Relaxed structures from a DFT study of the Si adatom on Si/Ti-terminated C49 TiSi2(001)

They can include metastable forms and reference structures, such as a clean host or a free molecule. Learned potentials proposed many of the starting structures, and made any amorphous part.

The clean face (12 Si and 6 Ti atoms), relaxed in r2SCAN with the first 9 atoms held:
18
Lattice="3.5269 0 0 1.7635 6.757 0 0 0 24" pbc="T T F"
Si 1.764 0.788 6.5
Si 3.527 3.374 6.5
Ti 1.763 5.363 6.5
Ti 3.527 1.394 8.283
Si 1.763 3.382 8.283
Si 3.527 5.969 8.283
Si 1.764 0.788 10.065
Si 3.527 3.374 10.065
Ti 1.763 5.363 10.065
Ti 3.527 1.39 11.846
Si 1.764 3.399 11.861
Si 3.527 5.966 11.854
Si 1.763 0.776 13.628
Si 3.527 3.391 13.704
Ti 1.764 5.403 13.662
Ti 3.527 1.374 15.327
Si 1.764 3.374 15.4
Si 3.527 6.158 15.529

A slab (60 Si and 30 Ti atoms), relaxed in r2SCAN with the first 45 atoms held:
90
Lattice="8.8173 6.757 0 -8.8173 6.757 0 0 0 24" pbc="T T F"
Si -3.527 3.374 6.5
Si 0 3.374 6.5
Si 3.527 3.375 6.5
Ti -5.29 5.363 6.5
Ti -1.763 5.363 6.5
Ti 1.764 5.363 6.5
Ti 5.29 5.363 6.5
Si -7.054 7.545 6.5
Si -3.527 7.545 6.5
Si 0 7.545 6.5
Si 3.527 7.545 6.5
Si 7.054 7.545 6.5
Si -1.763 10.132 6.5
Si 1.763 10.132 6.5
Ti 0 12.12 6.5
Ti 0 1.394 8.283
Si -1.764 3.382 8.283
Si 1.763 3.382 8.283
Si -7.054 5.969 8.283
Si -3.527 5.969 8.283
Si 0 5.969 8.283
Si 3.527 5.969 8.283
Si 7.054 5.969 8.283
Ti -5.29 8.151 8.283
Ti -1.764 8.151 8.283
Ti 1.764 8.151 8.283
Ti 5.29 8.151 8.283
Si -3.527 10.139 8.283
Si 0 10.139 8.283
Si 3.527 10.139 8.283
Si -3.527 3.374 10.065
Si 0 3.374 10.065
Si 3.527 3.375 10.065
Ti -5.29 5.363 10.065
Ti -1.763 5.363 10.065
Ti 1.764 5.363 10.065
Ti 5.29 5.363 10.065
Si -7.054 7.545 10.065
Si -3.527 7.545 10.065
Si 0 7.545 10.065
Si 3.527 7.545 10.065
Si 7.054 7.545 10.065
Si -1.763 10.132 10.065
Si 1.763 10.132 10.065
Ti 0 12.12 10.065
Ti 0 1.389 11.845
Ti -5.29 8.146 11.845
Ti -1.764 8.146 11.845
Ti 1.763 8.146 11.845
Ti 5.29 8.146 11.845
Si -1.764 3.4 11.859
Si 1.763 3.4 11.859
Si -7.054 5.965 11.854
Si -3.527 5.965 11.854
Si 0 5.965 11.854
Si 3.527 5.965 11.854
Si 7.054 5.965 11.854
Si -3.527 10.157 11.859
Si 0 10.157 11.859
Si 3.527 10.157 11.859
Si -7.054 7.535 13.626
Si -3.527 7.535 13.626
Si 0 7.535 13.626
Si 3.527 7.535 13.626
Si 7.054 7.535 13.626
Si -3.527 3.391 13.704
Si 0 3.392 13.704
Si 3.527 3.392 13.704
Ti -5.29 5.404 13.661
Ti -1.763 5.404 13.661
Ti 1.763 5.404 13.661
Ti 5.29 5.404 13.661
Si -1.763 10.149 13.704
Si 1.764 10.149 13.704
Ti 0 12.161 13.661
Ti 0 1.373 15.326
Ti -5.29 8.13 15.326
Ti -1.764 8.13 15.326
Ti 1.763 8.13 15.326
Ti 5.29 8.13 15.326
Si -1.763 3.375 15.399
Si 1.763 3.375 15.399
Si -3.527 10.132 15.399
Si 0 10.132 15.399
Si 3.527 10.132 15.399
Si -7.054 6.159 15.527
Si -3.527 6.159 15.527
Si 0 6.159 15.527
Si 3.527 6.159 15.527
Si 7.054 6.159 15.527

A slab (61 Si and 30 Ti atoms), relaxed in r2SCAN with the first 45 atoms held:
91
Lattice="8.8173 6.757 0 -8.8173 6.757 0 0 0 24" pbc="T T F"
Si -3.527 3.374 6.5
Si 0 3.374 6.5
Si 3.527 3.375 6.5
Ti -5.29 5.363 6.5
Ti -1.763 5.363 6.5
Ti 1.764 5.363 6.5
Ti 5.29 5.363 6.5
Si -7.054 7.545 6.5
Si -3.527 7.545 6.5
Si 0 7.545 6.5
Si 3.527 7.545 6.5
Si 7.054 7.545 6.5
Si -1.763 10.132 6.5
Si 1.763 10.132 6.5
Ti 0 12.12 6.5
Ti 0 1.394 8.283
Si -1.764 3.382 8.283
Si 1.763 3.382 8.283
Si -7.054 5.969 8.283
Si -3.527 5.969 8.283
Si 0 5.969 8.283
Si 3.527 5.969 8.283
Si 7.054 5.969 8.283
Ti -5.29 8.151 8.283
Ti -1.764 8.151 8.283
Ti 1.764 8.151 8.283
Ti 5.29 8.151 8.283
Si -3.527 10.139 8.283
Si 0 10.139 8.283
Si 3.527 10.139 8.283
Si -3.527 3.374 10.065
Si 0 3.374 10.065
Si 3.527 3.375 10.065
Ti -5.29 5.363 10.065
Ti -1.763 5.363 10.065
Ti 1.764 5.363 10.065
Ti 5.29 5.363 10.065
Si -7.054 7.545 10.065
Si -3.527 7.545 10.065
Si 0 7.545 10.065
Si 3.527 7.545 10.065
Si 7.054 7.545 10.065
Si -1.763 10.132 10.065
Si 1.763 10.132 10.065
Ti 0 12.12 10.065
Si -7.054 5.95 11.842
Si -3.525 5.96 11.848
Si 7.052 5.96 11.848
Ti -1.759 8.145 11.848
Ti 5.286 8.145 11.848
Ti 1.764 8.15 11.833
Ti 0.003 1.393 11.853
Si -1.764 3.398 11.855
Si 1.763 3.399 11.858
Si 0.005 5.974 11.858
Si 3.522 5.974 11.858
Ti -5.293 8.15 11.853
Si -3.526 10.155 11.855
Si 0.001 10.152 11.855
Si 3.526 10.152 11.855
Si -7.054 7.486 13.624
Si -3.519 7.522 13.617
Si 7.046 7.522 13.617
Si 0.016 7.56 13.625
Si 3.511 7.561 13.625
Si -3.523 3.396 13.697
Si -0.004 3.389 13.698
Si 3.531 3.389 13.698
Ti -5.291 5.396 13.654
Ti -1.756 5.394 13.665
Ti 1.764 5.399 13.662
Ti 5.283 5.394 13.665
Si 1.764 10.14 13.694
Si -1.767 10.153 13.697
Ti 0 12.153 13.654
Ti -0.016 1.341 15.314
Ti -5.275 8.097 15.314
Ti -1.773 8.149 15.312
Ti 1.764 8.139 15.342
Ti 5.3 8.15 15.312
Si 1.763 3.263 15.406
Si -1.764 3.381 15.4
Si -3.526 10.137 15.4
Si 0.009 10.13 15.392
Si 3.518 10.13 15.392
Si -7.054 6.126 15.528
Si -3.521 6.143 15.516
Si 7.048 6.143 15.516
Si -0.131 6.196 15.564
Si 3.658 6.196 15.563
Si 1.764 5.29 16.616

A slab (61 Si and 30 Ti atoms), relaxed in r2SCAN with the first 45 atoms held:
91
Lattice="8.8173 6.757 0 -8.8173 6.757 0 0 0 24" pbc="T T F"
Si -3.527 3.374 6.5
Si 0 3.374 6.5
Si 3.527 3.375 6.5
Ti -5.29 5.363 6.5
Ti -1.763 5.363 6.5
Ti 1.764 5.363 6.5
Ti 5.29 5.363 6.5
Si -7.054 7.545 6.5
Si -3.527 7.545 6.5
Si 0 7.545 6.5
Si 3.527 7.545 6.5
Si 7.054 7.545 6.5
Si -1.763 10.132 6.5
Si 1.763 10.132 6.5
Ti 0 12.12 6.5
Ti 0 1.394 8.283
Si -1.764 3.382 8.283
Si 1.763 3.382 8.283
Si -7.054 5.969 8.283
Si -3.527 5.969 8.283
Si 0 5.969 8.283
Si 3.527 5.969 8.283
Si 7.054 5.969 8.283
Ti -5.29 8.151 8.283
Ti -1.764 8.151 8.283
Ti 1.764 8.151 8.283
Ti 5.29 8.151 8.283
Si -3.527 10.139 8.283
Si 0 10.139 8.283
Si 3.527 10.139 8.283
Si -3.527 3.374 10.065
Si 0 3.374 10.065
Si 3.527 3.375 10.065
Ti -5.29 5.363 10.065
Ti -1.763 5.363 10.065
Ti 1.764 5.363 10.065
Ti 5.29 5.363 10.065
Si -7.054 7.545 10.065
Si -3.527 7.545 10.065
Si 0 7.545 10.065
Si 3.527 7.545 10.065
Si 7.054 7.545 10.065
Si -1.763 10.132 10.065
Si 1.763 10.132 10.065
Ti 0 12.12 10.065
Si -7.058 5.949 11.848
Si 3.531 5.95 11.847
Ti -1.763 8.129 11.849
Ti 0.002 1.391 11.856
Si -1.763 3.406 11.862
Si 1.74 3.401 11.851
Si -3.529 5.981 11.861
Si 0.002 5.981 11.862
Si 7.054 5.97 11.852
Ti -5.299 8.147 11.855
Ti 1.772 8.147 11.855
Ti 5.289 8.148 11.856
Si -3.547 10.156 11.857
Si 0.02 10.156 11.857
Si 3.551 10.158 11.851
Si -1.764 10.078 13.49
Si 3.504 3.366 13.609
Si -7.076 7.462 13.647
Si 3.549 7.462 13.648
Si -3.549 7.555 13.647
Si 0.022 7.556 13.648
Si 7.054 7.554 13.631
Si 1.787 10.123 13.609
Si -3.515 3.412 13.684
Si -0.012 3.413 13.684
Ti -5.28 5.411 13.667
Ti -1.764 5.436 13.669
Ti 1.754 5.412 13.668
Ti 5.311 5.388 13.658
Ti -0.021 12.145 13.658
Ti 0.025 1.434 15.323
Ti -5.364 8.144 15.341
Ti -1.765 8.138 15.337
Ti 1.838 8.145 15.342
Ti 5.265 8.19 15.323
Si -1.764 3.418 15.4
Si 1.749 3.416 15.393
Si 3.543 10.173 15.393
Si -3.547 6.197 15.541
Si 0.02 6.198 15.542
Si -7.131 6.084 15.604
Si 3.604 6.081 15.603
Si 4.614 3.688 15.721
Si 7.054 6.383 15.69
Si 0.684 10.451 15.723
Si -1.76 10.815 15.69

A slab (61 Si and 30 Ti atoms), relaxed in r2SCAN with the first 45 atoms held:
91
Lattice="8.8173 6.757 0 -8.8173 6.757 0 0 0 24" pbc="T T F"
Si -3.527 3.374 6.5
Si 0 3.374 6.5
Si 3.527 3.375 6.5
Ti -5.29 5.363 6.5
Ti -1.763 5.363 6.5
Ti 1.764 5.363 6.5
Ti 5.29 5.363 6.5
Si -7.054 7.545 6.5
Si -3.527 7.545 6.5
Si 0 7.545 6.5
Si 3.527 7.545 6.5
Si 7.054 7.545 6.5
Si -1.763 10.132 6.5
Si 1.763 10.132 6.5
Ti 0 12.12 6.5
Ti 0 1.394 8.283
Si -1.764 3.382 8.283
Si 1.763 3.382 8.283
Si -7.054 5.969 8.283
Si -3.527 5.969 8.283
Si 0 5.969 8.283
Si 3.527 5.969 8.283
Si 7.054 5.969 8.283
Ti -5.29 8.151 8.283
Ti -1.764 8.151 8.283
Ti 1.764 8.151 8.283
Ti 5.29 8.151 8.283
Si -3.527 10.139 8.283
Si 0 10.139 8.283
Si 3.527 10.139 8.283
Si -3.527 3.374 10.065
Si 0 3.374 10.065
Si 3.527 3.375 10.065
Ti -5.29 5.363 10.065
Ti -1.763 5.363 10.065
Ti 1.764 5.363 10.065
Ti 5.29 5.363 10.065
Si -7.054 7.545 10.065
Si -3.527 7.545 10.065
Si 0 7.545 10.065
Si 3.527 7.545 10.065
Si 7.054 7.545 10.065
Si -1.763 10.132 10.065
Si 1.763 10.132 10.065
Ti 0 12.12 10.065
Ti -0.01 1.384 11.836
Si -3.523 5.956 11.85
Ti -5.28 8.141 11.836
Ti -1.754 8.147 11.839
Ti 5.281 8.147 11.839
Ti 1.763 8.156 11.848
Si -1.763 3.396 11.853
Si 1.764 3.389 11.87
Si -7.053 5.985 11.873
Si 0.013 5.96 11.854
Si 3.513 5.961 11.854
Si 7.049 5.957 11.85
Si -3.528 10.153 11.853
Si 0.006 10.168 11.86
Si 3.521 10.168 11.86
Ti -1.741 5.398 13.646
Ti 5.268 5.399 13.647
Si -3.494 7.517 13.614
Si 0.011 7.536 13.619
Si 3.516 7.537 13.62
Si 7.022 7.518 13.614
Si -7.054 7.586 13.629
Si -3.541 3.394 13.686
Si -0.02 3.371 13.707
Si 3.547 3.371 13.707
Ti -5.283 5.422 13.687
Ti 1.763 5.377 13.7
Si -1.75 10.152 13.686
Si 1.764 10.164 13.714
Ti -0.006 12.18 13.687
Ti -0.11 1.365 15.336
Ti -5.18 8.122 15.336
Ti -1.744 8.136 15.317
Ti 1.763 8.143 15.329
Ti 5.272 8.136 15.317
Si 1.764 3.295 15.411
Si -1.813 3.391 15.389
Si -3.477 10.149 15.389
Si -0.006 10.142 15.403
Si 3.533 10.14 15.403
Si -3.459 6.133 15.521
Si 6.987 6.132 15.519
Si -0.002 6.179 15.529
Si 3.528 6.18 15.53
Si -7.054 6.231 15.561
Si 1.764 1.46 17.097

A slab (61 Si and 30 Ti atoms), relaxed in r2SCAN with the first 45 atoms held:
91
Lattice="8.8173 6.757 0 -8.8173 6.757 0 0 0 24" pbc="T T F"
Si -3.527 3.374 6.5
Si 0 3.374 6.5
Si 3.527 3.375 6.5
Ti -5.29 5.363 6.5
Ti -1.763 5.363 6.5
Ti 1.764 5.363 6.5
Ti 5.29 5.363 6.5
Si -7.054 7.545 6.5
Si -3.527 7.545 6.5
Si 0 7.545 6.5
Si 3.527 7.545 6.5
Si 7.054 7.545 6.5
Si -1.763 10.132 6.5
Si 1.763 10.132 6.5
Ti 0 12.12 6.5
Ti 0 1.394 8.283
Si -1.764 3.382 8.283
Si 1.763 3.382 8.283
Si -7.054 5.969 8.283
Si -3.527 5.969 8.283
Si 0 5.969 8.283
Si 3.527 5.969 8.283
Si 7.054 5.969 8.283
Ti -5.29 8.151 8.283
Ti -1.764 8.151 8.283
Ti 1.764 8.151 8.283
Ti 5.29 8.151 8.283
Si -3.527 10.139 8.283
Si 0 10.139 8.283
Si 3.527 10.139 8.283
Si -3.527 3.374 10.065
Si 0 3.374 10.065
Si 3.527 3.375 10.065
Ti -5.29 5.363 10.065
Ti -1.763 5.363 10.065
Ti 1.764 5.363 10.065
Ti 5.29 5.363 10.065
Si -7.054 7.545 10.065
Si -3.527 7.545 10.065
Si 0 7.545 10.065
Si 3.527 7.545 10.065
Si 7.054 7.545 10.065
Si -1.763 10.132 10.065
Si 1.763 10.132 10.065
Ti 0 12.12 10.065
Ti -0.008 1.393 11.848
Si 1.737 3.401 11.843
Si -7.055 5.951 11.846
Si 0.001 5.952 11.847
Ti 1.772 8.15 11.848
Si 0.026 10.157 11.843
Si -1.78 3.406 11.856
Si -3.526 6.002 11.874
Si 3.53 5.96 11.856
Si 7.05 5.958 11.855
Ti -5.294 8.143 11.851
Ti -1.76 8.144 11.852
Ti 5.29 8.149 11.853
Si -3.527 10.155 11.871
Si 3.544 10.163 11.856
Si 3.494 3.338 13.572
Si -0.037 3.396 13.643
Si -7.079 7.502 13.616
Si 0.026 7.504 13.617
Si 3.542 7.516 13.637
Si 7.038 7.511 13.636
Si -1.732 10.098 13.574
Si 1.8 10.153 13.644
Si -3.526 3.426 13.705
Ti -5.287 5.426 13.668
Ti -1.766 5.426 13.669
Ti 1.759 5.395 13.667
Ti 5.29 5.382 13.676
Si -3.526 7.6 13.669
Ti 0.006 12.153 13.663
Ti -0.01 1.394 15.311
Ti -5.393 8.148 15.343
Ti -1.661 8.149 15.344
Ti 1.772 8.154 15.313
Ti 5.292 8.204 15.326
Si -1.746 3.414 15.397
Si 1.624 3.389 15.417
Si 0.135 10.148 15.412
Si 3.511 10.171 15.396
Si -7.093 6.138 15.53
Si 0.039 6.139 15.53
Si -3.527 6.251 15.558
Si 3.559 6.285 15.674
Si 7.024 6.276 15.67
Si 4.075 3.974 15.782
Si -2.331 10.723 15.784

A slab (61 Si and 30 Ti atoms), relaxed in r2SCAN with the first 45 atoms held:
91
Lattice="8.8173 6.757 0 -8.8173 6.757 0 0 0 24" pbc="T T F"
Si -3.527 3.374 6.5
Si 0 3.374 6.5
Si 3.527 3.375 6.5
Ti -5.29 5.363 6.5
Ti -1.763 5.363 6.5
Ti 1.764 5.363 6.5
Ti 5.29 5.363 6.5
Si -7.054 7.545 6.5
Si -3.527 7.545 6.5
Si 0 7.545 6.5
Si 3.527 7.545 6.5
Si 7.054 7.545 6.5
Si -1.763 10.132 6.5
Si 1.763 10.132 6.5
Ti 0 12.12 6.5
Ti 0 1.394 8.283
Si -1.764 3.382 8.283
Si 1.763 3.382 8.283
Si -7.054 5.969 8.283
Si -3.527 5.969 8.283
Si 0 5.969 8.283
Si 3.527 5.969 8.283
Si 7.054 5.969 8.283
Ti -5.29 8.151 8.283
Ti -1.764 8.151 8.283
Ti 1.764 8.151 8.283
Ti 5.29 8.151 8.283
Si -3.527 10.139 8.283
Si 0 10.139 8.283
Si 3.527 10.139 8.283
Si -3.527 3.374 10.065
Si 0 3.374 10.065
Si 3.527 3.375 10.065
Ti -5.29 5.363 10.065
Ti -1.763 5.363 10.065
Ti 1.764 5.363 10.065
Ti 5.29 5.363 10.065
Si -7.054 7.545 10.065
Si -3.527 7.545 10.065
Si 0 7.545 10.065
Si 3.527 7.545 10.065
Si 7.054 7.545 10.065
Si -1.763 10.132 10.065
Si 1.763 10.132 10.065
Ti 0 12.12 10.065
Si -1.767 3.393 11.839
Si 1.767 3.392 11.838
Si -7.066 5.951 11.847
Si -3.564 5.969 11.829
Si 3.566 5.968 11.827
Si 7.066 5.951 11.847
Ti -5.303 8.147 11.848
Ti 5.303 8.148 11.848
Ti 0 1.394 11.859
Si -0.001 6.022 11.878
Ti -1.753 8.135 11.867
Ti 1.753 8.135 11.868
Si -3.519 10.145 11.857
Si 0 10.137 11.88
Si 3.519 10.145 11.857
Ti 1.844 5.397 13.545
Ti -1.843 5.397 13.551
Si -7.058 7.501 13.618
Si -3.548 7.537 13.612
Si 3.547 7.535 13.611
Si 7.057 7.5 13.618
Si -3.517 3.396 13.683
Si 0 3.433 13.669
Si 3.516 3.397 13.684
Ti -5.305 5.387 13.664
Ti 5.305 5.387 13.666
Si -1.76 10.114 13.718
Si 1.76 10.116 13.718
Ti 0 12.142 13.677
Si 0.002 7.335 13.861
Ti 0 1.385 15.307
Ti 5.301 8.149 15.309
Ti -5.303 8.152 15.31
Si -1.738 3.421 15.442
Si 1.734 3.429 15.443
Ti -1.858 8.115 15.36
Ti 1.86 8.118 15.359
Si 0 10.045 15.418
Si -3.567 10.139 15.398
Si 3.567 10.141 15.398
Si -3.63 6.135 15.535
Si 3.619 6.133 15.532
Si -7.068 6.168 15.535
Si 7.067 6.167 15.536
Si -1.339 5.655 16.143
Si 1.303 5.673 16.117
